Relaxed surfaces of ScMnFe5InSn5 (Cmmm)

Miller indices refer to the conventional cell with roughly a = 5.4 Å, b = 9.3 Å, c = 18.0 Å. A slab's termination, or an adsorbate's site, needn't be the most stable one. Unless it was free, the lattice is the bulk crystal's, which may come from another functional.

A (001) slab (10 Fe, 2 In, 2 Mn, 2 Sc and 10 Sn atoms, net moment 2 μB), relaxed in r2SCAN with the first 13 atoms held:
26
Lattice="5.3624 0 0 2.6812 4.6766 0 0 0 31.3724" pbc="T T F"
Sn 2.681 1.577 6.057
Sn 5.362 3.1 6.057
Sn 0 0 7.72
Mn 2.681 0 8.457
Fe 1.341 2.338 8.458
Fe 4.022 2.338 8.458
Sc 0 0 10.735
Sn 2.681 1.562 10.683
Sn 5.362 3.115 10.683
Fe 2.681 0 12.876
Fe 1.341 2.338 12.874
Fe 4.022 2.338 12.874
Sn 0 0 13.717
In 2.681 1.558 15.203
In 5.362 3.119 15.203
Sn 0 0 16.691
Fe 2.681 0 17.53
Fe 1.341 2.338 17.525
Fe 4.022 2.338 17.525
Sc 0 0 19.677
Sn 2.681 1.552 19.719
Sn 5.362 3.124 19.719
Fe 1.341 2.338 21.915
Fe 4.022 2.338 21.915
Mn 2.681 0 22.045
Sn 0 0 22.735

A (001) slab (10 Fe, 2 In, 2 Mn, 2 Sc and 10 Sn atoms, net moment 2 μB), relaxed in r2SCAN with the first 13 atoms held:
26
Lattice="5.3624 0 0 2.6812 4.6766 0 0 0 31.3724" pbc="T T F"
Sn 0 0 6.142
Mn 2.681 0 6.838
Fe 1.341 2.338 6.962
Fe 4.022 2.338 6.962
Sc 0 0 9.208
Sn 2.681 1.551 9.159
Sn 5.362 3.125 9.159
Fe 2.681 0 11.352
Fe 1.341 2.338 11.35
Fe 4.022 2.338 11.35
Sn 0 0 12.193
In 2.681 1.561 13.674
In 5.362 3.116 13.674
Sn 0 0 15.148
Fe 2.681 0 16.012
Fe 1.341 2.338 16.01
Fe 4.022 2.338 16.01
Sc 0 0 18.076
Sn 2.681 1.57 18.214
Sn 5.362 3.107 18.214
Mn 2.681 0 20.434
Fe 1.341 2.338 20.434
Fe 4.022 2.338 20.434
Sn 0 0 21.124
Sn 2.681 1.577 22.83
Sn 5.362 3.1 22.83

A (001) slab with F added as an adsorbate (1 F, 30 Fe, 6 In, 6 Mn, 6 Sc and 30 Sn atoms, net moment 4.9 μB), relaxed in r2SCAN with the first 39 atoms held:
79
Lattice="8.0436 4.6766 0 -8.0436 4.6766 0 0 0 31.3724" pbc="T T F"
Sn -2.681 1.577 6.057
Sn 2.681 1.577 6.057
Sn 0 3.1 6.057
Sn 0 6.253 6.057
Sn -2.681 7.777 6.057
Sn 2.681 7.777 6.057
Sn 0 0 7.72
Sn -2.681 4.677 7.72
Sn 2.681 4.677 7.72
Fe -4.022 2.338 8.458
Fe -1.341 2.338 8.458
Fe 1.341 2.338 8.458
Fe 4.022 2.338 8.458
Mn -5.362 4.677 8.457
Mn 0 4.677 8.457
Mn 5.362 4.677 8.457
Fe -1.341 7.015 8.458
Fe 1.341 7.015 8.458
Sc 0 0 10.735
Sn -2.681 1.562 10.683
Sn 2.681 1.562 10.683
Sn 0 3.115 10.683
Sc -2.681 4.677 10.735
Sc 2.681 4.677 10.735
Sn 0 6.239 10.683
Sn -2.681 7.791 10.683
Sn 2.681 7.791 10.683
Fe -4.022 2.338 12.874
Fe -1.341 2.338 12.874
Fe 1.341 2.338 12.874
Fe 4.022 2.338 12.874
Fe -5.362 4.677 12.876
Fe 0 4.677 12.876
Fe 5.362 4.677 12.876
Fe -1.341 7.015 12.874
Fe 1.341 7.015 12.874
Sn 0 0 13.717
Sn -2.681 4.677 13.717
Sn 2.681 4.677 13.717
In -2.681 1.559 15.202
In 2.681 1.559 15.206
In -5.362 3.119 15.203
In 0.002 3.116 15.203
In 5.36 3.116 15.203
In 0 6.236 15.202
Sn -2.682 4.674 16.672
Sn 2.681 4.674 16.674
Sn 0.001 9.351 16.672
Fe -1.336 2.34 17.527
Fe 1.347 2.332 17.537
Fe -5.362 4.684 17.542
Fe -0.001 4.673 17.528
Fe 5.363 4.673 17.528
Fe -4.028 7.009 17.537
Fe -1.346 7.016 17.527
Fe 1.343 7.012 17.526
Fe 4.019 7.012 17.526
Sc -2.681 4.675 19.649
Sc 0 9.351 19.649
Sn -5.362 3.135 19.715
Sn 0.014 3.123 19.717
Sn 5.348 3.123 19.717
Sc 2.681 4.685 19.656
Sn -0.006 6.226 19.709
Sn 5.368 6.226 19.709
Sn 2.681 1.559 19.759
Fe -1.315 2.29 21.88
Fe -3.995 2.363 21.868
Fe -1.367 6.966 21.88
Fe 1.314 7.039 21.868
Fe 1.25 2.35 21.996
Mn 0.05 4.667 22.006
Mn 5.312 4.667 22.006
Fe -3.931 7.027 21.996
Mn -5.362 4.629 22.092
Sn -2.572 4.57 22.717
Sn 2.681 4.852 22.731
Sn -0.109 9.247 22.717
F 2.681 1.642 23.356

A (001) slab (30 Fe, 6 In, 6 Mn, 6 Sc and 30 Sn atoms, net moment 4.8 μB), relaxed in r2SCAN with the first 39 atoms held:
78
Lattice="8.0436 4.6766 0 -8.0436 4.6766 0 0 0 31.3724" pbc="T T F"
Sn -2.681 1.577 6.057
Sn 2.681 1.577 6.057
Sn 0 3.1 6.057
Sn 0 6.253 6.057
Sn -2.681 7.777 6.057
Sn 2.681 7.777 6.057
Sn 0 0 7.72
Sn -2.681 4.677 7.72
Sn 2.681 4.677 7.72
Fe -4.022 2.338 8.458
Fe -1.341 2.338 8.458
Fe 1.341 2.338 8.458
Fe 4.022 2.338 8.458
Mn -5.362 4.677 8.457
Mn 0 4.677 8.457
Mn 5.362 4.677 8.457
Fe -1.341 7.015 8.458
Fe 1.341 7.015 8.458
Sc 0 0 10.735
Sn -2.681 1.562 10.683
Sn 2.681 1.562 10.683
Sn 0 3.115 10.683
Sc -2.681 4.677 10.735
Sc 2.681 4.677 10.735
Sn 0 6.239 10.683
Sn -2.681 7.791 10.683
Sn 2.681 7.791 10.683
Fe -4.022 2.338 12.874
Fe -1.341 2.338 12.874
Fe 1.341 2.338 12.874
Fe 4.022 2.338 12.874
Fe -5.362 4.677 12.876
Fe 0 4.677 12.876
Fe 5.362 4.677 12.876
Fe -1.341 7.015 12.874
Fe 1.341 7.015 12.874
Sn 0 0 13.717
Sn -2.681 4.677 13.717
Sn 2.681 4.677 13.717
In -2.681 1.558 15.203
In 2.681 1.558 15.204
In -5.362 3.117 15.203
In 0 3.117 15.203
In 5.362 3.117 15.203
In 0 6.235 15.203
Sn -2.681 4.675 16.674
Sn 2.681 4.675 16.675
Sn 0 9.352 16.674
Fe -1.34 2.337 17.527
Fe 1.341 2.337 17.529
Fe -5.362 4.676 17.534
Fe 0 4.675 17.532
Fe 5.362 4.675 17.532
Fe -4.023 7.013 17.529
Fe -1.341 7.014 17.527
Fe 1.341 7.014 17.528
Fe 4.021 7.014 17.528
Sn -5.362 3.123 19.721
Sn 0.001 3.123 19.72
Sn 5.362 3.123 19.72
Sc -8.043 4.676 19.655
Sc -2.682 4.676 19.655
Sc 2.681 4.675 19.656
Sn -5.362 6.228 19.724
Sn -0.001 6.226 19.718
Sn 5.364 6.226 19.718
Fe -4.02 2.336 21.913
Fe -1.34 2.334 21.914
Fe 1.338 2.335 21.922
Fe -4.019 7.012 21.922
Fe -1.341 7.01 21.914
Fe 1.338 7.013 21.913
Mn -5.362 4.676 22.044
Mn 0.001 4.673 22.041
Mn 5.361 4.673 22.041
Sn -2.68 4.67 22.727
Sn 2.681 4.678 22.73
Sn -0.002 9.347 22.727
